Relaxed structures: Im-3m W(110) on P4/nmm BaHfN2(001)

12 cells of W(110) on 5 of BaHfN2(001), with [001] along [120]; the film is strained by +3.2% and −2.7% in the plane and +0.0% along its normal. The learned potential PET-MAD placed the film on the substrate, for up to three pairs of terminations. DFT then relaxed up to 6 Å on each side of the interface, with the rest of the substrate held and the rest of the film rigid, and the same atoms of each slab alone.

The interface (Ba30Hf30N60W72), relaxed in r2SCAN+rVV10:
192
Lattice="4.1228 8.2456 0 -8.2456 4.1228 0 0 0 50.4" pbc="T T F"
Ba 0.004 2.057 6.59
Ba -4.119 6.18 6.59
Ba 0.004 6.18 6.59
Ba -4.119 10.303 6.59
Ba 0.004 10.303 6.59
N -6.191 4.116 6.938
N -2.068 4.116 6.938
N 2.055 4.116 6.938
N -2.068 8.239 6.938
N 2.055 8.239 6.938
Hf -6.185 4.12 8.902
Hf -2.062 4.12 8.902
Hf 2.061 4.12 8.902
Hf -2.062 8.243 8.902
Hf 2.061 8.243 8.902
N -2.06 2.059 9.624
N -4.123 4.122 9.623
N 0 4.122 9.623
N -6.183 6.182 9.624
N -2.06 6.182 9.624
N 2.063 6.182 9.624
N -4.123 8.244 9.623
N 0 8.244 9.623
N 4.123 8.244 9.623
N -2.06 10.305 9.624
Hf -4.122 2.061 10.334
Hf 0.001 2.061 10.334
Hf -4.122 6.184 10.334
Hf 0.001 6.184 10.334
Hf -4.122 10.306 10.334
N -4.123 2.061 12.313
N 0 2.061 12.313
N -4.123 6.184 12.313
N 0 6.184 12.313
N -4.123 10.307 12.313
Ba -6.184 4.123 12.53
Ba -2.061 4.123 12.53
Ba 2.061 4.123 12.53
Ba -2.061 8.246 12.53
Ba 2.061 8.246 12.53
Ba -4.123 2.061 15.062
Ba 0 2.061 15.062
Ba -4.123 6.184 15.062
Ba 0 6.184 15.062
Ba -4.123 10.307 15.062
N -6.184 4.123 15.28
N -2.061 4.123 15.28
N 2.061 4.123 15.28
N -2.061 8.246 15.28
N 2.061 8.246 15.28
Hf -6.184 4.123 17.259
Hf -2.061 4.123 17.259
Hf 2.061 4.123 17.259
Hf -2.061 8.246 17.259
Hf 2.061 8.246 17.259
N 0 0 17.974
N -2.061 2.061 17.974
N -4.123 4.123 17.974
N 0 4.123 17.974
N -6.184 6.184 17.974
N -2.061 6.184 17.974
N 2.061 6.184 17.974
N -4.123 8.246 17.974
N 0 8.246 17.974
N -2.061 10.307 17.974
Hf -4.123 2.061 18.689
Hf 0 2.061 18.689
Hf -4.123 6.184 18.689
Hf 0 6.184 18.689
Hf -4.123 10.307 18.689
N -4.123 2.061 20.668
N 0 2.061 20.668
N -4.123 6.184 20.668
N 0 6.184 20.668
N -4.123 10.307 20.668
Ba -6.184 4.123 20.886
Ba -2.061 4.123 20.886
Ba 2.061 4.123 20.886
Ba -2.061 8.246 20.886
Ba 2.061 8.246 20.886
Ba -4.123 2.061 23.418
Ba 0 2.061 23.418
Ba -4.123 6.184 23.418
Ba 0 6.184 23.418
Ba -4.123 10.307 23.418
N -6.184 4.123 23.635
N -2.061 4.123 23.635
N 2.061 4.123 23.635
N -2.061 8.246 23.635
N 2.061 8.246 23.635
Hf -6.187 4.122 25.621
Hf -2.059 4.125 25.622
Hf 2.06 4.122 25.621
Hf -2.063 8.245 25.62
Hf 2.064 8.248 25.619
N 0 0.002 26.314
N -2.057 2.064 26.31
N -4.123 4.125 26.298
N 0.001 4.123 26.317
N -6.186 6.183 26.307
N -2.062 6.185 26.316
N 2.061 6.186 26.298
N -4.125 8.242 26.306
N 0.001 8.247 26.298
N -2.063 10.306 26.305
Hf -4.121 2.064 27.03
Hf 0.004 2.062 27.049
Hf -4.129 6.181 27.041
Hf 0.003 6.19 27.037
Hf -4.127 10.303 27.036
N -4.105 2.068 28.981
N 0.015 2.056 29.007
N -4.137 6.175 28.997
N 0.006 6.228 28.99
N -4.137 10.292 28.987
Ba -6.2 4.113 29.408
Ba -2.067 4.112 29.399
Ba 2.059 4.13 29.413
Ba -2.055 8.226 29.381
Ba 2.051 8.25 29.38
W 0.321 1.764 32.687
W -5.168 6.234 32.73
W 0.312 6.89 32.717
W -2.42 1.409 32.786
W -6.557 3.475 32.818
W -3.804 3.807 32.801
W -1.053 4.174 32.817
W 1.702 4.501 32.826
W -2.435 6.563 32.775
W 3.066 7.257 32.777
W -3.792 8.986 32.771
W -1.038 9.335 32.772
W -0.366 0.388 34.925
W -4.487 2.445 34.947
W -1.732 2.787 34.94
W 1.013 3.125 34.932
W -5.869 4.858 34.927
W -3.118 5.194 34.939
W -0.365 5.543 34.94
W 2.381 5.886 34.944
W -4.487 7.598 34.929
W -1.736 7.942 34.921
W 1.011 8.283 34.923
W -3.114 10.343 34.947
W -2.426 1.413 37.176
W 0.324 1.758 37.17
W -6.548 3.478 37.176
W -3.801 3.821 37.171
W -1.052 4.164 37.172
W 1.696 4.506 37.175
W -5.176 6.226 37.173
W -2.426 6.569 37.176
W 0.321 6.914 37.171
W 3.07 7.258 37.172
W -3.799 8.971 37.17
W -1.052 9.315 37.175
W -0.365 0.385 39.411
W -4.488 2.446 39.411
W -1.739 2.789 39.411
W 1.009 3.133 39.411
W -5.862 4.851 39.411
W -3.113 5.194 39.411
W -0.365 5.538 39.411
W 2.384 5.881 39.411
W -4.488 7.599 39.411
W -1.739 7.943 39.411
W 1.009 8.287 39.411
W -3.113 10.348 39.411
W -2.426 1.416 41.638
W 0.322 1.76 41.638
W -6.549 3.478 41.638
W -3.801 3.821 41.638
W -1.052 4.165 41.638
W 1.696 4.508 41.638
W -5.175 6.226 41.638
W -2.426 6.57 41.638
W 0.322 6.913 41.638
W 3.071 7.257 41.638
W -3.801 8.975 41.638
W -1.052 9.318 41.638
W -0.366 0.386 43.789
W -4.489 2.448 43.789
W -1.741 2.791 43.789
W 1.008 3.135 43.789
W -5.863 4.853 43.789
W -3.115 5.196 43.789
W -0.366 5.54 43.789
W 2.382 5.883 43.789
W -4.489 7.601 43.789
W -1.741 7.945 43.789
W 1.008 8.288 43.789
W -3.115 10.35 43.789

The strained slab of Im-3m W(110) alone (W72), relaxed in r2SCAN+rVV10:
72
Lattice="4.1228 8.2456 0 -8.2456 4.1228 0 0 0 24" pbc="T T F"
W -2.426 1.415 6.489
W 0.322 1.759 6.489
W -6.549 3.477 6.489
W -3.801 3.821 6.489
W -1.052 4.164 6.489
W 1.697 4.508 6.489
W -5.175 6.226 6.489
W -2.426 6.569 6.489
W 0.322 6.913 6.489
W 3.071 7.256 6.489
W -3.8 8.974 6.489
W -1.052 9.318 6.489
W -0.365 0.385 8.643
W -4.487 2.446 8.643
W -1.739 2.79 8.643
W 1.01 3.133 8.643
W -5.862 4.851 8.643
W -3.113 5.195 8.643
W -0.365 5.538 8.643
W 2.384 5.882 8.643
W -4.487 7.6 8.643
W -1.739 7.943 8.643
W 1.01 8.287 8.643
W -3.113 10.348 8.643
W -2.426 1.416 10.883
W 0.323 1.759 10.883
W -6.548 3.477 10.883
W -3.8 3.821 10.883
W -1.051 4.164 10.883
W 1.697 4.508 10.883
W -5.174 6.226 10.883
W -2.426 6.569 10.883
W 0.323 6.913 10.883
W 3.071 7.256 10.883
W -3.8 8.974 10.883
W -1.051 9.318 10.883
W -0.364 0.385 13.121
W -4.487 2.446 13.121
W -1.738 2.79 13.121
W 1.01 3.133 13.121
W -5.861 4.851 13.121
W -3.112 5.195 13.121
W -0.364 5.538 13.121
W 2.385 5.882 13.121
W -4.487 7.6 13.121
W -1.738 7.943 13.121
W 1.01 8.287 13.121
W -3.112 10.348 13.121
W -2.426 1.417 15.348
W 0.323 1.76 15.348
W -6.548 3.478 15.348
W -3.8 3.822 15.348
W -1.051 4.165 15.348
W 1.697 4.509 15.348
W -5.174 6.227 15.348
W -2.426 6.57 15.348
W 0.323 6.914 15.348
W 3.072 7.257 15.348
W -3.8 8.975 15.348
W -1.051 9.319 15.348
W -0.365 0.387 17.5
W -4.488 2.448 17.5
W -1.74 2.792 17.5
W 1.009 3.135 17.5
W -5.862 4.853 17.5
W -3.114 5.197 17.5
W -0.365 5.54 17.5
W 2.383 5.884 17.5
W -4.488 7.601 17.5
W -1.74 7.945 17.5
W 1.009 8.289 17.5
W -3.114 10.35 17.5
